Relaxed structures: R-3m Y2C(0001) on P-3m1 PtSe2(0001)

13 cells of Y2C(0001) on 12 of PtSe2(0001), with [7-5-20] along [1-100]; the film is strained by −0.7% and −0.7% in the plane and +0.7% along its normal. The learned potential PET-MAD placed the film on the substrate, for up to three pairs of terminations. DFT then relaxed up to 6 Å on each side of the interface, with the rest of the substrate held and the rest of the film rigid, and the same atoms of each slab alone.

The interface (26 C, 36 Pt, 72 Se and 52 Y atoms), relaxed in r2SCAN+rVV10:
186
Lattice="0 12.9221 0 -11.1908 -6.461 0 0 0 38.4" pbc="T T F"
Se -11.185 -2.155 7.068
Se -7.455 -2.155 7.068
Se -9.32 1.076 7.068
Se -5.59 1.076 7.068
Se -1.86 1.076 7.068
Se -11.185 4.306 7.068
Se -7.455 4.306 7.068
Se -3.725 4.306 7.068
Se -9.32 7.537 7.068
Se -5.59 7.537 7.068
Se -1.86 7.537 7.068
Se -3.725 10.767 7.068
Pt -9.32 -3.232 8.373
Pt -11.186 -0.001 8.373
Pt -7.455 -0.001 8.373
Pt -3.725 -0.001 8.373
Pt -9.32 3.229 8.373
Pt -5.59 3.229 8.373
Pt -1.86 3.229 8.373
Pt -11.186 6.46 8.373
Pt -7.455 6.46 8.373
Pt -3.725 6.46 8.373
Pt -5.59 9.691 8.373
Pt -1.86 9.69 8.373
Se -11.188 -4.309 9.659
Se -9.323 -1.078 9.659
Se -5.593 -1.078 9.659
Se -11.188 2.152 9.659
Se -7.458 2.152 9.659
Se -3.728 2.152 9.659
Se -9.323 5.383 9.659
Se -5.593 5.383 9.659
Se -1.863 5.383 9.659
Se -7.458 8.614 9.659
Se -3.728 8.614 9.659
Se -1.863 11.844 9.659
Se -9.326 -5.384 12.359
Se -7.461 -2.154 12.359
Se -3.73 -2.154 12.359
Se -9.326 1.077 12.359
Se -5.595 1.077 12.359
Se -1.865 1.077 12.359
Se -7.461 4.307 12.359
Se -3.73 4.307 12.359
Se 0 4.307 12.359
Se -5.595 7.538 12.359
Se -1.865 7.538 12.359
Se 0 10.768 12.359
Pt -9.326 -3.231 13.662
Pt -5.595 -3.231 13.662
Pt -7.461 0 13.662
Pt -3.73 0 13.662
Pt 0 0 13.662
Pt -9.326 3.231 13.662
Pt -5.595 3.23 13.662
Pt -1.865 3.23 13.662
Pt -7.461 6.461 13.662
Pt -3.73 6.461 13.662
Pt 0 6.461 13.662
Pt -1.865 9.692 13.662
Se -7.461 -4.307 14.965
Se -9.326 -1.077 14.965
Se -5.595 -1.077 14.965
Se -1.865 -1.077 14.965
Se -7.461 2.154 14.965
Se -3.73 2.154 14.965
Se 0 2.154 14.965
Se -9.326 5.384 14.965
Se -5.595 5.384 14.965
Se -1.865 5.384 14.965
Se -3.73 8.615 14.965
Se 0 8.615 14.965
Se -7.582 -2.11 17.364
Se -2.026 0.873 17.413
Se -5.708 1.312 17.397
Se -3.456 4.3 17.392
Se -9.287 7.425 17.364
Se -5.502 7.638 17.358
Se -7.419 4.205 17.541
Se -3.659 -2.039 17.553
Se -9.491 1.018 17.616
Se -11.032 4.235 17.615
Se -0.106 4.353 17.558
Se -1.854 7.76 17.62
Pt -9.378 -3.253 18.645
Pt -5.598 -3.147 18.641
Pt -1.819 3.055 18.64
Pt -5.436 3.368 18.62
Pt -7.388 6.432 18.64
Pt -7.591 -0.053 18.675
Pt -3.926 0.082 18.672
Pt -11.07 6.416 18.668
Pt -3.722 6.623 18.665
Pt -9.232 3.103 18.949
Pt -0.17 6.499 18.949
Pt -1.774 9.883 18.952
Se -7.454 8.614 19.849
Se -11.121 -4.467 20.032
Se -5.81 -1.036 20.031
Se -5.447 5.522 20.007
Se -3.724 2.18 20.327
Se -9.919 -1.324 20.503
Se -7.58 1.683 20.479
Se -11.183 2.206 20.478
Se -8.77 5.047 20.486
Se -2.212 5.787 20.47
Se -3.674 9.322 20.499
Se -1.378 12.021 20.478
Y -8.189 -0.647 22.494
Y -9.189 2.777 22.474
Y -10.178 6.225 22.498
Y -0.48 6.672 22.477
Y -3.94 7.526 22.516
Y -1.457 10.104 22.486
Y -10.843 -3.174 22.567
Y -4.799 -1.835 22.575
Y -2.309 0.735 22.557
Y -5.687 1.742 22.552
Y -3.134 4.158 22.557
Y -6.669 5.192 22.564
Y -7.434 -4.24 22.652
C -8.835 -2.735 23.876
C -2.876 -1.269 23.898
C -6.237 -0.244 23.893
C -9.681 0.749 23.894
C -0.313 1.254 23.895
C -7.144 3.24 23.885
C -10.645 4.238 23.895
C -1.111 4.675 23.889
C -4.579 5.635 23.895
C -8.051 6.716 23.869
C -1.994 8.116 23.902
C -5.429 9.132 23.883
C -3.708 2.214 23.957
Y -9.481 -4.734 25.236
Y -6.838 -2.231 25.239
Y -10.264 -1.223 25.214
Y -4.269 0.22 25.249
Y -7.716 1.257 25.22
Y -11.165 2.211 25.19
Y -1.7 2.725 25.247
Y -5.158 3.696 25.246
Y -8.642 4.711 25.214
Y -2.531 6.158 25.228
Y -5.994 7.148 25.24
Y -3.401 9.613 25.226
Y -0.87 12.144 25.225
Y -8.848 -2.796 28.616
Y -2.822 -1.305 28.616
Y -6.265 -0.311 28.616
Y -9.708 0.683 28.616
Y -0.239 1.18 28.616
Y -3.683 2.174 28.616
Y -7.126 3.168 28.616
Y -10.569 4.162 28.616
Y -1.1 4.659 28.616
Y -4.543 5.653 28.616
Y -7.987 6.647 28.616
Y -1.961 8.138 28.616
Y -5.404 9.132 28.616
C -9.426 -4.783 30.004
C -6.843 -2.298 30.004
C -10.287 -1.304 30.004
C -4.261 0.187 30.004
C -7.704 1.181 30.004
C -11.148 2.175 30.004
C -1.678 2.672 30.004
C -5.122 3.666 30.004
C -8.565 4.66 30.004
C -2.539 6.151 30.004
C -5.982 7.146 30.004
C -3.4 9.63 30.004
C -0.818 12.116 30.004
Y -10.858 -3.293 31.309
Y -4.833 -1.803 31.309
Y -8.276 -0.808 31.309
Y -2.25 0.682 31.309
Y -5.694 1.676 31.309
Y -9.137 2.67 31.309
Y -3.111 4.161 31.309
Y -6.554 5.155 31.309
Y -9.998 6.149 31.309
Y -0.528 6.646 31.309
Y -3.972 7.64 31.309
Y -7.415 8.635 31.309
Y -1.389 10.126 31.309

The strained slab of R-3m Y2C(0001) alone (26 C and 52 Y atoms), relaxed in r2SCAN+rVV10:
78
Lattice="0 12.9221 0 -11.1908 -6.461 0 0 0 22.4" pbc="T T F"
Y -7.413 -4.237 6.887
Y -10.856 -3.243 6.887
Y -4.83 -1.752 6.887
Y -8.274 -0.758 6.887
Y -2.248 0.733 6.887
Y -5.691 1.727 6.887
Y -9.134 2.721 6.887
Y -3.109 4.212 6.887
Y -6.552 5.206 6.887
Y -9.995 6.2 6.887
Y -0.526 6.697 6.887
Y -3.969 7.691 6.887
Y -1.387 10.176 6.887
C -8.85 -2.743 8.117
C -2.824 -1.252 8.117
C -6.268 -0.258 8.117
C -9.711 0.736 8.117
C -0.242 1.233 8.117
C -3.685 2.227 8.117
C -7.128 3.221 8.117
C -10.572 4.215 8.117
C -1.103 4.712 8.117
C -4.546 5.706 8.117
C -7.989 6.7 8.117
C -1.963 8.191 8.117
C -5.407 9.185 8.117
Y -9.421 -4.735 9.569
Y -6.838 -2.25 9.569
Y -10.282 -1.255 9.569
Y -4.256 0.236 9.569
Y -7.699 1.23 9.569
Y -11.142 2.224 9.569
Y -1.673 2.721 9.569
Y -5.117 3.715 9.569
Y -8.56 4.709 9.569
Y -2.534 6.2 9.569
Y -5.978 7.194 9.569
Y -3.395 9.679 9.569
Y -0.812 12.164 9.569
Y -8.819 -2.767 12.895
Y -2.793 -1.276 12.895
Y -6.236 -0.282 12.895
Y -9.679 0.713 12.895
Y -0.21 1.209 12.895
Y -3.654 2.203 12.895
Y -7.097 3.198 12.895
Y -10.54 4.191 12.895
Y -1.071 4.688 12.895
Y -4.514 5.683 12.895
Y -7.958 6.677 12.895
Y -1.932 8.168 12.895
Y -5.375 9.162 12.895
C -9.397 -4.753 14.283
C -6.814 -2.268 14.283
C -10.258 -1.274 14.283
C -4.232 0.217 14.283
C -7.675 1.211 14.283
C -11.118 2.205 14.283
C -1.649 2.702 14.283
C -5.093 3.696 14.283
C -8.536 4.69 14.283
C -2.51 6.181 14.283
C -5.954 7.175 14.283
C -3.371 9.66 14.283
C -0.789 12.145 14.283
Y -7.386 -4.258 15.588
Y -10.829 -3.264 15.588
Y -4.804 -1.773 15.588
Y -8.247 -0.779 15.588
Y -2.221 0.712 15.588
Y -5.665 1.706 15.588
Y -9.108 2.7 15.588
Y -3.082 4.191 15.588
Y -6.525 5.185 15.588
Y -9.969 6.179 15.588
Y -0.5 6.676 15.588
Y -3.943 7.67 15.588
Y -1.36 10.155 15.588
